Relaxed structures from a DFT study of Ta at the (10-13)[1-210] symmetric tilt grain boundary in hcp Ru

They can include metastable forms and reference structures, such as a clean host or a free molecule. Learned potentials proposed many of the starting structures, and made any amorphous part.

A periodic cell (Ru131Ta), relaxed in r2SCAN with the first 18 atoms held:
132
Lattice="8.1123 0 0 4.0562 8.2173 0 0 0 26.9493" pbc="T T T"
Ru 2.028 3.546 0
Ru 4.732 3.546 0
Ru 7.436 3.546 0
Ru 4.732 7.315 0
Ru 7.436 7.315 0
Ru 10.14 7.315 0
Ru 2.028 1.068 1.256
Ru 4.732 1.068 1.256
Ru 7.436 1.068 1.256
Ru 3.38 5.482 1.331
Ru 6.084 5.482 1.331
Ru 8.788 5.482 1.331
Ru 3.38 5.482 25.618
Ru 6.084 5.482 25.618
Ru 8.788 5.482 25.618
Ru 2.028 1.068 25.694
Ru 4.732 1.068 25.694
Ru 7.436 1.068 25.694
Ru 3.378 3.079 2.32
Ru 6.082 3.079 2.32
Ru 8.786 3.079 2.32
Ru 4.732 7.537 2.616
Ru 7.436 7.537 2.616
Ru 10.14 7.537 2.615
Ru 4.731 5.097 3.571
Ru 7.435 5.097 3.571
Ru 10.139 5.097 3.572
Ru 2.028 1.34 3.836
Ru 4.733 1.341 3.837
Ru 7.437 1.341 3.837
Ru 6.083 7.101 4.814
Ru 8.789 7.101 4.812
Ru 11.49 7.101 4.813
Ru 3.382 3.337 4.995
Ru 6.085 3.337 4.992
Ru 8.788 3.336 4.994
Ru 0.674 0.891 6.024
Ru 3.38 0.891 6.024
Ru 6.083 0.891 6.028
Ru 4.733 5.327 6.22
Ru 7.437 5.327 6.22
Ru 10.141 5.323 6.227
Ru 2.028 2.89 7.241
Ru 4.733 2.888 7.238
Ru 7.435 2.888 7.239
Ru 6.085 7.329 7.431
Ru 8.79 7.324 7.434
Ru 11.493 7.324 7.434
Ru 3.38 4.88 8.463
Ru 6.084 4.885 8.465
Ru 8.788 4.88 8.463
Ru 0.668 1.121 8.639
Ru 3.392 1.121 8.639
Ru 6.086 1.113 8.657
Ru 4.732 6.883 9.62
Ru 7.437 6.883 9.62
Ru 10.14 6.874 9.631
Ru 2.029 3.122 9.898
Ru 4.735 3.116 9.875
Ru 7.435 3.116 9.875
Ru 2.029 0.674 10.836
Ru 4.726 0.68 10.857
Ru 7.444 0.68 10.857
Ru 3.38 5.143 11.133
Ru 6.086 5.146 11.139
Ru 8.793 5.143 11.134
Ru 6.083 2.744 12.133
Ru 3.394 2.757 12.125
Ru 8.773 2.757 12.125
Ru 4.718 7.122 12.214
Ru 7.455 7.122 12.215
Ru 10.143 7.147 12.217
Ta 2.029 0.919 13.475
Ru 4.78 0.89 13.475
Ru 7.39 0.892 13.475
Ru 4.729 4.679 13.475
Ru 7.434 4.68 13.476
Ru 10.138 4.665 13.475
Ru 4.717 7.124 14.736
Ru 7.454 7.123 14.736
Ru 10.141 7.149 14.733
Ru 6.084 2.743 14.818
Ru 3.395 2.755 14.825
Ru 8.774 2.756 14.825
Ru 3.379 5.142 15.816
Ru 6.086 5.144 15.811
Ru 8.792 5.143 15.816
Ru 2.029 0.673 16.114
Ru 4.726 0.68 16.093
Ru 7.444 0.68 16.093
Ru 2.028 3.122 17.052
Ru 4.735 3.116 17.074
Ru 7.434 3.116 17.074
Ru 4.732 6.882 17.33
Ru 7.436 6.882 17.33
Ru 10.141 6.872 17.319
Ru 0.667 1.121 18.31
Ru 3.39 1.121 18.311
Ru 6.085 1.113 18.293
Ru 3.38 4.879 18.488
Ru 6.084 4.884 18.486
Ru 8.788 4.88 18.488
Ru 6.085 7.329 19.518
Ru 8.79 7.325 19.515
Ru 11.493 7.325 19.515
Ru 2.028 2.89 19.709
Ru 4.734 2.887 19.711
Ru 7.436 2.887 19.711
Ru 4.732 5.327 20.73
Ru 7.436 5.327 20.729
Ru 10.141 5.324 20.723
Ru 0.675 0.891 20.927
Ru 3.38 0.891 20.927
Ru 6.084 0.89 20.923
Ru 3.382 3.337 21.954
Ru 6.085 3.338 21.957
Ru 8.788 3.337 21.955
Ru 6.084 7.101 22.136
Ru 8.79 7.101 22.137
Ru 11.491 7.1 22.137
Ru 2.028 1.341 23.114
Ru 4.732 1.341 23.114
Ru 7.436 1.341 23.114
Ru 4.731 5.097 23.379
Ru 7.436 5.097 23.379
Ru 10.14 5.098 23.378
Ru 4.732 7.538 24.334
Ru 7.436 7.538 24.334
Ru 10.14 7.538 24.335
Ru 3.378 3.08 24.63
Ru 6.083 3.079 24.63
Ru 8.787 3.08 24.63

A slab (Ru131Ta), relaxed in r2SCAN with the first 18 atoms held:
132
Lattice="8.1123 0 0 4.0562 8.2173 0 0 0 38.53" pbc="T T F"
Ru 3.381 5.483 18.54
Ru 6.085 5.483 18.54
Ru 8.789 5.483 18.54
Ru 2.029 1.065 18.611
Ru 4.733 1.065 18.611
Ru 7.437 1.065 18.611
Ru 2.029 3.547 19.868
Ru 4.733 3.547 19.868
Ru 7.437 3.547 19.868
Ru 4.733 7.319 19.875
Ru 7.437 7.319 19.875
Ru 10.141 7.319 19.875
Ru 2.029 1.07 21.126
Ru 4.733 1.07 21.126
Ru 7.437 1.07 21.126
Ru 3.381 5.483 21.204
Ru 6.085 5.483 21.204
Ru 8.789 5.483 21.204
Ru 2.027 0.895 6.494
Ru 4.731 0.895 6.494
Ru 7.435 0.895 6.494
Ru 4.729 4.678 6.703
Ru 7.433 4.678 6.703
Ru 10.137 4.678 6.703
Ru 4.73 7.171 7.529
Ru 7.434 7.171 7.528
Ru 10.138 7.171 7.528
Ru 3.379 2.721 7.716
Ru 6.083 2.721 7.716
Ru 8.787 2.721 7.716
Ru 3.378 5.123 8.795
Ru 6.082 5.123 8.795
Ru 8.786 5.123 8.795
Ru 2.026 0.652 8.986
Ru 4.73 0.652 8.986
Ru 7.434 0.652 8.986
Ru 2.025 3.119 9.995
Ru 4.729 3.119 9.995
Ru 7.433 3.119 9.995
Ru 4.73 6.898 10.191
Ru 7.434 6.898 10.191
Ru 10.138 6.898 10.191
Ru 0.674 1.118 11.207
Ru 3.378 1.118 11.207
Ru 6.082 1.118 11.207
Ru 3.378 4.874 11.407
Ru 6.082 4.874 11.407
Ru 8.786 4.874 11.407
Ru 6.083 7.314 12.407
Ru 8.787 7.314 12.406
Ru 11.491 7.314 12.406
Ru 2.026 2.89 12.632
Ru 4.73 2.89 12.632
Ru 7.434 2.89 12.632
Ru 4.731 5.337 13.649
Ru 7.435 5.337 13.649
Ru 10.139 5.337 13.65
Ru 0.675 0.89 13.835
Ru 3.379 0.89 13.835
Ru 6.083 0.89 13.835
Ru 3.379 3.334 14.869
Ru 6.083 3.334 14.869
Ru 8.788 3.334 14.869
Ru 6.082 7.103 15.047
Ru 8.786 7.103 15.046
Ru 11.491 7.103 15.047
Ru 2.027 1.337 16.025
Ru 4.732 1.336 16.025
Ru 7.436 1.336 16.025
Ru 4.731 5.095 16.297
Ru 7.435 5.095 16.297
Ru 10.14 5.095 16.297
Ru 4.732 7.535 17.251
Ru 7.436 7.535 17.251
Ru 10.14 7.536 17.251
Ru 3.379 3.081 17.549
Ru 8.787 3.081 17.55
Ru 6.083 3.082 17.55
Ru 3.378 3.077 22.198
Ru 6.083 3.079 22.198
Ru 8.788 3.078 22.198
Ru 4.733 7.538 22.493
Ru 7.437 7.537 22.493
Ru 10.141 7.537 22.491
Ru 4.732 5.102 23.445
Ru 7.438 5.103 23.445
Ru 10.141 5.098 23.452
Ru 2.029 1.343 23.715
Ru 4.735 1.344 23.708
Ru 7.435 1.345 23.708
Ru 6.085 7.109 24.69
Ru 8.79 7.107 24.688
Ru 11.492 7.107 24.689
Ru 3.382 3.341 24.876
Ru 6.086 3.345 24.864
Ru 8.79 3.341 24.876
Ru 0.677 0.887 25.901
Ru 3.38 0.887 25.901
Ru 6.085 0.89 25.907
Ru 4.733 5.324 26.108
Ru 7.439 5.324 26.108
Ru 10.142 5.323 26.102
Ru 2.029 2.876 27.13
Ru 4.736 2.891 27.11
Ru 7.436 2.891 27.11
Ru 6.086 7.335 27.329
Ru 8.79 7.33 27.328
Ru 11.494 7.33 27.328
Ru 3.388 4.889 28.333
Ru 6.086 4.887 28.337
Ru 8.784 4.89 28.334
Ru 0.671 1.115 28.535
Ru 3.389 1.116 28.535
Ru 6.086 1.125 28.542
Ru 4.739 6.857 29.548
Ru 7.432 6.858 29.548
Ru 10.142 6.877 29.555
Ru 2.03 3.144 29.725
Ru 4.723 3.112 29.746
Ru 7.449 3.111 29.746
Ru 4.776 0.725 30.82
Ru 7.398 0.724 30.821
Ta 2.031 0.695 30.873
Ru 3.376 5.159 30.972
Ru 6.087 5.171 30.989
Ru 8.796 5.159 30.972
Ru 3.366 2.723 31.872
Ru 6.086 2.677 31.853
Ru 8.806 2.722 31.873
Ru 10.143 7.106 32.047
Ru 4.726 7.062 32.079
Ru 7.447 7.062 32.079

A slab (Ru131Ta), relaxed in r2SCAN with the first 18 atoms held:
132
Lattice="8.1123 0 0 4.0562 8.2173 0 0 0 38.53" pbc="T T F"
Ru 3.381 5.483 18.54
Ru 6.085 5.483 18.54
Ru 8.789 5.483 18.54
Ru 2.029 1.065 18.611
Ru 4.733 1.065 18.611
Ru 7.437 1.065 18.611
Ru 2.029 3.547 19.868
Ru 4.733 3.547 19.868
Ru 7.437 3.547 19.868
Ru 4.733 7.319 19.875
Ru 7.437 7.319 19.875
Ru 10.141 7.319 19.875
Ru 2.029 1.07 21.126
Ru 4.733 1.07 21.126
Ru 7.437 1.07 21.126
Ru 3.381 5.483 21.204
Ru 6.085 5.483 21.204
Ru 8.789 5.483 21.204
Ru 2.03 0.895 6.494
Ru 4.734 0.895 6.494
Ru 7.438 0.895 6.494
Ru 4.732 4.677 6.703
Ru 7.436 4.678 6.703
Ru 10.14 4.678 6.703
Ru 4.732 7.171 7.528
Ru 7.437 7.171 7.528
Ru 10.141 7.171 7.528
Ru 3.382 2.721 7.716
Ru 6.086 2.721 7.716
Ru 8.79 2.721 7.716
Ru 3.381 5.123 8.794
Ru 6.085 5.123 8.794
Ru 8.789 5.123 8.794
Ru 2.028 0.651 8.986
Ru 4.732 0.651 8.986
Ru 7.437 0.651 8.986
Ru 2.028 3.119 9.994
Ru 4.732 3.119 9.994
Ru 7.436 3.119 9.994
Ru 4.732 6.897 10.191
Ru 7.437 6.897 10.19
Ru 10.141 6.897 10.19
Ru 0.677 1.118 11.207
Ru 3.381 1.118 11.207
Ru 6.085 1.118 11.207
Ru 3.38 4.874 11.407
Ru 6.084 4.874 11.407
Ru 8.788 4.874 11.407
Ru 6.085 7.313 12.406
Ru 8.789 7.314 12.406
Ru 11.493 7.313 12.406
Ru 2.027 2.89 12.632
Ru 4.732 2.89 12.632
Ru 7.436 2.89 12.632
Ru 4.732 5.337 13.649
Ru 7.437 5.336 13.649
Ru 10.141 5.336 13.649
Ru 0.676 0.889 13.834
Ru 3.38 0.889 13.834
Ru 6.085 0.889 13.834
Ru 3.381 3.334 14.869
Ru 6.085 3.334 14.869
Ru 8.789 3.334 14.869
Ru 6.084 7.103 15.046
Ru 8.788 7.103 15.046
Ru 11.492 7.103 15.046
Ru 2.028 1.336 16.025
Ru 4.733 1.337 16.026
Ru 7.437 1.336 16.025
Ru 4.732 5.094 16.297
Ru 7.436 5.095 16.297
Ru 10.14 5.095 16.297
Ru 4.733 7.535 17.25
Ru 7.437 7.535 17.25
Ru 10.141 7.535 17.25
Ru 3.379 3.081 17.548
Ru 6.084 3.081 17.549
Ru 8.788 3.081 17.55
Ru 3.38 3.081 22.196
Ru 6.083 3.081 22.195
Ru 8.788 3.078 22.199
Ru 4.733 7.539 22.494
Ru 7.438 7.539 22.493
Ru 10.141 7.539 22.493
Ru 4.733 5.102 23.447
Ru 7.436 5.102 23.443
Ru 10.142 5.102 23.443
Ru 2.029 1.346 23.708
Ru 4.733 1.339 23.719
Ru 7.437 1.346 23.708
Ru 6.086 7.107 24.693
Ru 8.789 7.109 24.694
Ru 11.493 7.107 24.693
Ru 3.382 3.344 24.87
Ru 6.085 3.344 24.87
Ru 8.79 3.346 24.871
Ru 0.676 0.889 25.903
Ru 3.381 0.89 25.907
Ru 6.084 0.89 25.907
Ru 4.733 5.322 26.116
Ru 7.433 5.33 26.096
Ru 10.147 5.33 26.096
Ru 2.03 2.888 27.12
Ru 4.734 2.879 27.122
Ru 7.437 2.888 27.12
Ru 6.086 7.329 27.313
Ru 8.79 7.328 27.346
Ru 11.494 7.329 27.314
Ru 3.373 4.897 28.349
Ru 6.095 4.897 28.349
Ru 8.79 4.9 28.338
Ru 0.677 1.119 28.534
Ru 3.387 1.129 28.529
Ru 6.08 1.129 28.529
Ru 4.734 6.876 29.529
Ru 7.431 6.883 29.543
Ru 10.149 6.883 29.544
Ru 2.033 3.123 29.745
Ru 4.734 3.119 29.738
Ru 7.434 3.122 29.745
Ru 2.041 0.72 30.78
Ru 4.734 0.704 30.824
Ru 7.43 0.719 30.78
Ru 3.399 5.16 30.992
Ru 6.069 5.159 30.991
Ta 8.79 5.127 31.128
Ru 3.369 2.665 31.836
Ru 6.099 2.663 31.837
Ru 8.789 2.615 31.879
Ru 4.735 7.112 32.017
Ru 7.434 7.147 32.084
Ru 10.148 7.148 32.083

A slab (Ru131Ta), relaxed in r2SCAN with the first 18 atoms held:
132
Lattice="8.1123 0 0 4.0562 8.2173 0 0 0 38.53" pbc="T T F"
Ru 3.381 5.483 18.54
Ru 6.085 5.483 18.54
Ru 8.789 5.483 18.54
Ru 2.029 1.065 18.611
Ru 4.733 1.065 18.611
Ru 7.437 1.065 18.611
Ru 2.029 3.547 19.868
Ru 4.733 3.547 19.868
Ru 7.437 3.547 19.868
Ru 4.733 7.319 19.875
Ru 7.437 7.319 19.875
Ru 10.141 7.319 19.875
Ru 2.029 1.07 21.126
Ru 4.733 1.07 21.126
Ru 7.437 1.07 21.126
Ru 3.381 5.483 21.204
Ru 6.085 5.483 21.204
Ru 8.789 5.483 21.204
Ru 2.032 0.894 6.472
Ru 4.733 0.91 6.474
Ru 7.436 0.893 6.472
Ru 4.733 4.682 6.683
Ru 7.422 4.683 6.651
Ru 10.156 4.688 6.652
Ru 4.733 7.162 7.512
Ru 7.439 7.189 7.477
Ru 10.141 7.19 7.476
Ru 3.377 2.723 7.71
Ru 6.091 2.723 7.711
Ru 8.791 2.692 7.663
Ru 3.401 5.116 8.778
Ru 6.064 5.116 8.777
Ta 8.789 5.125 8.753
Ru 2.028 0.644 8.965
Ru 4.733 0.637 8.975
Ru 7.438 0.644 8.965
Ru 2.042 3.1 9.988
Ru 4.732 3.119 9.985
Ru 7.424 3.1 9.988
Ru 4.734 6.9 10.189
Ru 7.426 6.918 10.196
Ru 10.153 6.918 10.196
Ru 0.677 1.125 11.199
Ru 3.381 1.121 11.212
Ru 6.086 1.12 11.212
Ru 3.375 4.874 11.395
Ru 6.091 4.874 11.395
Ru 8.79 4.877 11.441
Ru 6.084 7.311 12.418
Ru 8.79 7.316 12.388
Ru 11.495 7.311 12.418
Ru 2.027 2.894 12.634
Ru 4.732 2.884 12.625
Ru 7.437 2.893 12.635
Ru 4.733 5.333 13.645
Ru 7.427 5.335 13.655
Ru 10.152 5.336 13.655
Ru 0.676 0.894 13.833
Ru 3.382 0.886 13.833
Ru 6.083 0.886 13.833
Ru 3.383 3.332 14.869
Ru 6.083 3.332 14.869
Ru 8.789 3.335 14.871
Ru 6.084 7.098 15.044
Ru 8.788 7.102 15.041
Ru 11.493 7.099 15.044
Ru 2.029 1.336 16.025
Ru 4.733 1.332 16.019
Ru 7.437 1.336 16.025
Ru 4.732 5.094 16.298
Ru 7.436 5.093 16.299
Ru 10.141 5.093 16.299
Ru 4.733 7.535 17.25
Ru 7.437 7.535 17.25
Ru 10.141 7.535 17.25
Ru 3.38 3.082 17.552
Ru 6.083 3.082 17.552
Ru 8.788 3.082 17.552
Ru 3.379 3.078 22.2
Ru 6.083 3.078 22.2
Ru 8.787 3.079 22.199
Ru 4.733 7.538 22.492
Ru 7.437 7.538 22.492
Ru 10.141 7.538 22.492
Ru 4.733 5.104 23.445
Ru 7.437 5.104 23.445
Ru 10.141 5.104 23.445
Ru 2.029 1.346 23.71
Ru 4.733 1.346 23.71
Ru 7.437 1.346 23.71
Ru 6.085 7.109 24.688
Ru 8.789 7.11 24.688
Ru 11.493 7.109 24.688
Ru 3.381 3.345 24.869
Ru 6.086 3.345 24.869
Ru 8.79 3.345 24.869
Ru 0.676 0.889 25.908
Ru 3.38 0.889 25.908
Ru 6.085 0.889 25.908
Ru 4.733 5.324 26.107
Ru 7.438 5.324 26.107
Ru 10.142 5.324 26.107
Ru 2.029 2.882 27.115
Ru 4.733 2.882 27.115
Ru 7.437 2.882 27.115
Ru 6.086 7.332 27.326
Ru 8.79 7.332 27.326
Ru 11.494 7.332 27.326
Ru 3.381 4.897 28.336
Ru 6.086 4.897 28.336
Ru 8.79 4.897 28.336
Ru 0.677 1.12 28.539
Ru 3.381 1.12 28.539
Ru 6.085 1.12 28.539
Ru 4.734 6.872 29.542
Ru 7.438 6.872 29.542
Ru 10.142 6.872 29.542
Ru 2.03 3.128 29.727
Ru 4.734 3.128 29.727
Ru 7.438 3.128 29.727
Ru 2.031 0.726 30.811
Ru 4.735 0.726 30.811
Ru 7.439 0.726 30.811
Ru 3.381 5.176 30.997
Ru 6.086 5.176 30.997
Ru 8.79 5.176 30.996
Ru 3.381 2.685 31.823
Ru 6.085 2.685 31.823
Ru 8.79 2.685 31.823
Ru 4.735 7.116 32.035
Ru 7.439 7.116 32.035
Ru 10.143 7.116 32.035

A slab (Ru131Ta), relaxed in r2SCAN with the first 18 atoms held:
132
Lattice="8.1123 0 0 4.0562 8.2173 0 0 0 38.53" pbc="T T F"
Ru 3.381 5.483 18.54
Ru 6.085 5.483 18.54
Ru 8.789 5.483 18.54
Ru 2.029 1.065 18.611
Ru 4.733 1.065 18.611
Ru 7.437 1.065 18.611
Ru 2.029 3.547 19.868
Ru 4.733 3.547 19.868
Ru 7.437 3.547 19.868
Ru 4.733 7.319 19.875
Ru 7.437 7.319 19.875
Ru 10.141 7.319 19.875
Ru 2.029 1.07 21.126
Ru 4.733 1.07 21.126
Ru 7.437 1.07 21.126
Ru 3.381 5.483 21.204
Ru 6.085 5.483 21.204
Ru 8.789 5.483 21.204
Ru 2.023 0.9 6.474
Ru 4.74 0.9 6.475
Ru 7.438 0.872 6.492
Ta 7.437 4.801 6.639
Ru 4.716 4.65 6.666
Ru 10.159 4.651 6.666
Ru 4.74 7.149 7.518
Ru 10.135 7.15 7.517
Ru 7.437 7.221 7.527
Ru 3.381 2.707 7.722
Ru 6.098 2.694 7.724
Ru 8.778 2.694 7.725
Ru 3.381 5.124 8.789
Ru 6.091 5.123 8.791
Ru 8.783 5.123 8.79
Ru 7.438 0.637 8.98
Ru 2.009 0.659 8.989
Ru 4.753 0.658 8.989
Ru 2.026 3.124 9.996
Ru 4.735 3.124 9.996
Ru 7.437 3.112 9.98
Ru 4.732 6.905 10.194
Ru 7.437 6.9 10.181
Ru 10.143 6.904 10.194
Ru 0.676 1.116 11.208
Ru 3.381 1.115 11.206
Ru 6.086 1.115 11.208
Ru 3.381 4.872 11.401
Ru 6.092 4.877 11.421
Ru 8.782 4.877 11.421
Ru 6.085 7.318 12.408
Ru 8.79 7.318 12.408
Ru 11.494 7.312 12.41
Ru 2.028 2.888 12.63
Ru 4.732 2.888 12.63
Ru 7.436 2.89 12.63
Ru 7.437 5.333 13.646
Ru 4.73 5.335 13.651
Ru 10.145 5.335 13.651
Ru 0.676 0.889 13.832
Ru 3.381 0.885 13.823
Ru 6.085 0.889 13.832
Ru 3.381 3.333 14.869
Ru 6.084 3.333 14.87
Ru 8.79 3.333 14.87
Ru 6.084 7.1 15.048
Ru 8.788 7.1 15.047
Ru 11.492 7.102 15.048
Ru 2.031 1.337 16.023
Ru 4.731 1.337 16.023
Ru 7.437 1.337 16.024
Ru 4.732 5.095 16.297
Ru 7.436 5.095 16.296
Ru 10.14 5.095 16.297
Ru 4.733 7.536 17.251
Ru 7.437 7.535 17.25
Ru 10.141 7.536 17.251
Ru 8.789 3.081 17.55
Ru 3.38 3.082 17.553
Ru 6.083 3.081 17.55
Ru 3.379 3.079 22.2
Ru 6.084 3.079 22.199
Ru 8.788 3.078 22.199
Ru 4.733 7.538 22.492
Ru 7.437 7.538 22.492
Ru 10.141 7.538 22.492
Ru 4.733 5.104 23.445
Ru 7.437 5.104 23.445
Ru 10.141 5.104 23.445
Ru 2.029 1.346 23.71
Ru 4.733 1.346 23.71
Ru 7.437 1.346 23.711
Ru 6.085 7.11 24.688
Ru 8.789 7.11 24.688
Ru 11.494 7.109 24.687
Ru 3.381 3.345 24.869
Ru 6.085 3.345 24.869
Ru 8.79 3.345 24.869
Ru 0.676 0.889 25.908
Ru 3.38 0.889 25.909
Ru 6.085 0.889 25.909
Ru 4.733 5.324 26.107
Ru 7.438 5.324 26.107
Ru 10.142 5.324 26.107
Ru 2.029 2.882 27.115
Ru 4.733 2.882 27.115
Ru 7.437 2.882 27.115
Ru 6.086 7.332 27.326
Ru 8.79 7.332 27.326
Ru 11.494 7.332 27.326
Ru 3.381 4.897 28.336
Ru 6.086 4.897 28.336
Ru 8.79 4.897 28.336
Ru 0.677 1.12 28.539
Ru 3.381 1.12 28.539
Ru 6.085 1.12 28.539
Ru 4.734 6.872 29.542
Ru 7.438 6.872 29.542
Ru 10.142 6.872 29.542
Ru 2.03 3.127 29.728
Ru 4.734 3.127 29.728
Ru 7.438 3.127 29.728
Ru 2.031 0.726 30.812
Ru 4.735 0.726 30.812
Ru 7.439 0.726 30.812
Ru 3.381 5.176 30.997
Ru 6.086 5.176 30.997
Ru 8.79 5.176 30.997
Ru 3.381 2.685 31.823
Ru 6.085 2.685 31.823
Ru 8.79 2.685 31.823
Ru 4.735 7.115 32.035
Ru 7.439 7.115 32.035
Ru 10.143 7.115 32.035
